Relaxed structures: CsAuZnSe2

The amount of Al in CsAuZnSe2 was varied, by putting it in place of one Zn atom in cells of 40 and 20 atoms. In each cell the atoms and the lattice relaxed.

CsAuZnSe2 (Cmme), relaxed in rev-vdW-DF2 (CP2K):
{"group": "Cmme", "cell": {"a": 6.361, "b": 13.678, "c": 6.743}, "sites": [["Au", "4d", 0, 0, 0.5], ["Cs", "4g", 0, 0.25, 0.7258], ["Se", "8m", 0, 0.1043, 0.1997], ["Zn", "4a", 0.25, 0, 0]]}

Al substituting for Zn in CsAuZnSe2 (Cmme), 12.5% Al, relaxed in r2SCAN (our DFT code):
{"group": "C2", "cell": {"a": 14.902, "b": 13.759, "c": 12.64, "beta": 115.1}, "sites": [["Al", "2a", 0, 0.9996, 0], ["Au", "4c", 0.2488, 0.9967, 0.0018], ["Au", "4c", 0.2489, 0.0014, 0.2474], ["Au", "4c", 0.2491, 0.9992, 0.4975], ["Au", "4c", 0.2491, 0.0026, 0.7514], ["Cs", "4c", 0.1331, 0.2515, 0.691], ["Cs", "4c", 0.1341, 0.7484, 0.4425], ["Cs", "4c", 0.1374, 0.7433, 0.9406], ["Cs", "4c", 0.1384, 0.2568, 0.1976], ["Se", "4c", 0.0978, 0.9013, 0.1687], ["Se", "4c", 0.0983, 0.0979, 0.9298], ["Se", "4c", 0.1001, 0.3992, 0.9253], ["Se", "4c", 0.1002, 0.1005, 0.4242], ["Se", "4c", 0.1003, 0.6011, 0.1751], ["Se", "4c", 0.1007, 0.9005, 0.676], ["Se", "4c", 0.1008, 0.5998, 0.6749], ["Se", "4c", 0.101, 0.3999, 0.4258], ["Zn", "2a", 0, 0.5006, 0], ["Zn", "2b", 0, 0.0004, 0.5], ["Zn", "2b", 0, 0.4994, 0.5], ["Zn", "4c", 0.0001, 0.0001, 0.2526], ["Zn", "4c", 0.0006, 0.5, 0.2505]]}

Al substituting for Zn in CsAuZnSe2 (Cmme), 12.5% Al, relaxed in PBEsol (our DFT code):
{"group": "C2", "cell": {"a": 14.804, "b": 13.439, "c": 12.41, "beta": 114.78}, "sites": [["Al", "2a", 0, 0.9996, 0], ["Au", "4c", 0.2484, 0.0014, 0.2476], ["Au", "4c", 0.2485, 0.9967, 0.0013], ["Au", "4c", 0.2492, 0.9994, 0.498], ["Au", "4c", 0.2493, 0.0025, 0.7509], ["Cs", "4c", 0.1314, 0.2515, 0.6899], ["Cs", "4c", 0.1327, 0.7484, 0.4421], ["Cs", "4c", 0.136, 0.7429, 0.9401], ["Cs", "4c", 0.1374, 0.2572, 0.1971], ["Se", "4c", 0.0988, 0.8981, 0.1703], ["Se", "4c", 0.0993, 0.101, 0.9291], ["Se", "4c", 0.1009, 0.6037, 0.1756], ["Se", "4c", 0.101, 0.103, 0.4247], ["Se", "4c", 0.101, 0.3968, 0.9258], ["Se", "4c", 0.1016, 0.3974, 0.4261], ["Se", "4c", 0.1016, 0.8978, 0.6763], ["Se", "4c", 0.1018, 0.6022, 0.6754], ["Zn", "2a", 0, 0.5006, 0], ["Zn", "2b", 0, 0.0003, 0.5], ["Zn", "2b", 0, 0.4995, 0.5], ["Zn", "4c", 0, 0, 0.2526], ["Zn", "4c", 0.0004, 0.5, 0.2504]]}

Al substituting for Zn in CsAuZnSe2 (Cmme), 12.5% Al, relaxed in r2SCAN+D4 (our DFT code):
{"group": "C2", "cell": {"a": 14.81, "b": 13.646, "c": 12.552, "beta": 115.07}, "sites": [["Al", "2a", 0, 0.9996, 0], ["Au", "4c", 0.2488, 0.9966, 0.0013], ["Au", "4c", 0.2488, 0.0014, 0.2477], ["Au", "4c", 0.2491, 0.0026, 0.7512], ["Au", "4c", 0.2491, 0.9993, 0.4978], ["Cs", "4c", 0.1344, 0.2514, 0.6919], ["Cs", "4c", 0.1354, 0.7487, 0.443], ["Cs", "4c", 0.1386, 0.7436, 0.9413], ["Cs", "4c", 0.1395, 0.2563, 0.198], ["Se", "4c", 0.0977, 0.8996, 0.1687], ["Se", "4c", 0.0982, 0.0995, 0.9296], ["Se", "4c", 0.1001, 0.3975, 0.9253], ["Se", "4c", 0.1002, 0.1023, 0.4243], ["Se", "4c", 0.1002, 0.6028, 0.1751], ["Se", "4c", 0.1006, 0.8987, 0.6758], ["Se", "4c", 0.1008, 0.6015, 0.6749], ["Se", "4c", 0.1009, 0.3983, 0.4258], ["Zn", "2a", 0, 0.5006, 0], ["Zn", "2b", 0, 0.0004, 0.5], ["Zn", "2b", 0, 0.4995, 0.5], ["Zn", "4c", 0.0001, 0.0001, 0.2528], ["Zn", "4c", 0.0006, 0.5, 0.2505]]}

Al substituting for Zn in CsAuZnSe2 (Cmme), 12.5% Al, relaxed in HSE06 (our DFT code):
{"group": "C2", "cell": {"a": 14.952, "b": 14.0, "c": 12.801, "beta": 115.41}, "sites": [["Al", "2a", 0, 0, 0], ["Au", "4c", 0.2487, 0.999, 0.4978], ["Au", "4c", 0.2488, 0.0019, 0.2472], ["Au", "4c", 0.2489, 0.9967, 0.0014], ["Au", "4c", 0.2489, 0.0025, 0.7512], ["Cs", "4c", 0.1295, 0.2524, 0.6879], ["Cs", "4c", 0.1307, 0.7475, 0.4416], ["Cs", "4c", 0.1331, 0.7424, 0.9383], ["Cs", "4c", 0.1343, 0.2576, 0.1959], ["Se", "4c", 0.0974, 0.9036, 0.1673], ["Se", "4c", 0.0981, 0.0959, 0.9307], ["Se", "4c", 0.0998, 0.0985, 0.4235], ["Se", "4c", 0.0998, 0.4007, 0.9248], ["Se", "4c", 0.1003, 0.5984, 0.6749], ["Se", "4c", 0.1005, 0.5994, 0.175], ["Se", "4c", 0.1005, 0.902, 0.6762], ["Se", "4c", 0.1011, 0.4016, 0.426], ["Zn", "2a", 0, 0.5002, 0], ["Zn", "2b", 0, 0.0002, 0.5], ["Zn", "2b", 0, 0.4995, 0.5], ["Zn", "4c", 0.0003, 0.9998, 0.7484], ["Zn", "4c", 0.0008, 0.5002, 0.2505]]}

Al substituting for Zn in CsAuZnSe2 (Cmme), 12.5% Al, relaxed in rev-vdW-DF2 (CP2K):
{"group": "C2", "cell": {"a": 14.965, "b": 13.689, "c": 12.681, "beta": 114.94}, "sites": [["Al", "2b", 0, 0.0005, 0.5], ["Au", "4c", 0.2481, 0.0034, 0.2508], ["Au", "4c", 0.2483, 0.9965, 0.5015], ["Au", "4c", 0.249, 0.9995, 0.9972], ["Au", "4c", 0.2498, 0, 0.7482], ["Cs", "4c", 0.1354, 0.2513, 0.1925], ["Cs", "4c", 0.1362, 0.7491, 0.9422], ["Cs", "4c", 0.14, 0.743, 0.4432], ["Cs", "4c", 0.141, 0.2562, 0.699], ["Se", "4c", 0.0969, 0.8981, 0.6673], ["Se", "4c", 0.0979, 0.1025, 0.4303], ["Se", "4c", 0.0995, 0.1038, 0.9238], ["Se", "4c", 0.0999, 0.6042, 0.6752], ["Se", "4c", 0.1001, 0.3949, 0.4251], ["Se", "4c", 0.1003, 0.8961, 0.176], ["Se", "4c", 0.1005, 0.3966, 0.9263], ["Se", "4c", 0.1008, 0.6045, 0.1747], ["Zn", "2a", 0, 0.5011, 0], ["Zn", "2a", 0, 0.9989, 0], ["Zn", "2b", 0, 0.5003, 0.5], ["Zn", "4c", 0.0001, 0.4994, 0.2495], ["Zn", "4c", 0.0004, 0.0005, 0.2484]]}

Al substituting for Zn in CsAuZnSe2 (Cmme), 25% Al, relaxed in r2SCAN (our DFT code):
20
Lattice="-3.1426 -6.8476 0 -6.3019 0.0077 -6.8131 6.3019 -0.0077 -6.8131" pbc="T T T"
Se -3.145 -5.47 -12.285
Cs -0.022 -3.4 -11.783
Au -0.012 -0.011 -10.26
Au 2.991 -0.022 -10.174
Cs -3.147 -3.422 -8.707
Se -6.234 -5.53 -8.163
Se 0.002 -5.451 -8.162
Se -0.06 -1.314 -8.163
Zn -1.543 -6.835 -6.808
Zn -4.751 -0.009 -6.808
Al -1.575 0.002 -6.798
Zn 4.726 -0.006 -6.842
Se 3.153 -1.382 -5.472
Se -3.207 -5.515 -5.449
Se -3.086 -1.328 -5.449
Cs 0.03 -3.451 -4.97
Au -2.982 -6.829 -3.36
Au 0.021 -6.84 -3.446
Cs -3.147 -3.422 -1.815
Se 0.007 -1.4 -1.349

Al substituting for Zn in CsAuZnSe2 (Cmme), 25% Al, relaxed in PBEsol (our DFT code):
20
Lattice="-3.0907 -6.7078 0 -6.1836 0.001 -6.7623 6.1836 -0.001 -6.7623" pbc="T T T"
Se -3.084 -5.332 -12.169
Cs -0.034 -3.309 -11.713
Au 0.001 -0.004 -10.162
Au 3.071 0 -10.122
Cs -3.091 -3.354 -8.645
Se -6.143 -5.373 -8.11
Se 0.001 -5.307 -8.129
Se -0.039 -1.335 -8.11
Zn -1.517 -6.689 -6.761
Zn -4.666 -0.018 -6.761
Zn 4.638 -0.001 -6.777
Al -1.546 0 -6.744
Se -3.137 -5.351 -5.393
Se -3.046 -1.356 -5.393
Se 3.085 -1.377 -5.407
Cs 0.035 -3.399 -4.951
Au 0 -6.704 -3.4
Au 0.02 0 -3.359
Cs -3.091 -3.354 -1.773
Se 0 -1.401 -1.367

Al substituting for Zn in CsAuZnSe2 (Cmme), 25% Al, relaxed in r2SCAN+D4 (our DFT code):
20
Lattice="-3.1204 -6.7856 0 -6.26 0.0088 -6.7655 6.26 -0.0088 -6.7655" pbc="T T T"
Se -3.121 -5.396 -12.197
Cs -0.019 -3.372 -11.684
Au -0.037 -0.013 -10.186
Au 2.977 -0.022 -10.104
Cs -3.125 -3.391 -8.674
Se -6.195 -5.455 -8.102
Se 0.004 -5.378 -8.108
Se -0.055 -1.326 -8.102
Zn -1.529 -6.774 -6.759
Zn -4.721 -0.008 -6.759
Zn 4.695 -0.007 -6.794
Al -1.565 0.002 -6.749
Se -3.184 -5.438 -5.411
Se 3.13 -1.394 -5.431
Se -3.066 -1.343 -5.411
Cs 0.029 -3.418 -4.919
Au 0.047 -6.777 -3.421
Au -2.968 -6.768 -3.339
Cs -3.125 -3.391 -1.818
Se 0.006 -1.412 -1.342

Al substituting for Zn in CsAuZnSe2 (Cmme), 25% Al, relaxed in rev-vdW-DF2 (CP2K):
20
Lattice="-3.1559 -6.7755 0 -6.3468 0.0159 -6.8612 6.3468 -0.0159 -6.8612" pbc="T T T"
Se -3.161 -5.365 -12.377
Cs -0.007 -3.361 -11.832
Au -6.242 -6.761 -10.326
Au -0.087 -0.006 -10.326
Au 2.889 -0.023 -10.254
Cs -3.165 -3.384 -8.81
Se -6.256 -5.418 -8.206
Se -0.003 -5.349 -8.223
Se -0.073 -1.349 -8.206
Zn -1.553 -6.766 -6.853
Zn -4.776 -0.001 -6.853
Zn 4.76 -0.012 -6.91
Al -1.587 0.004 -6.826
Se -3.224 -5.401 -5.488
Se -3.105 -1.366 -5.488
Se 3.178 -1.418 -5.516
Cs 0.025 -3.422 -4.971
Au -2.872 -6.76 -3.393
Cs -3.165 -3.384 -1.865
Se 0.02 -1.434 -1.362
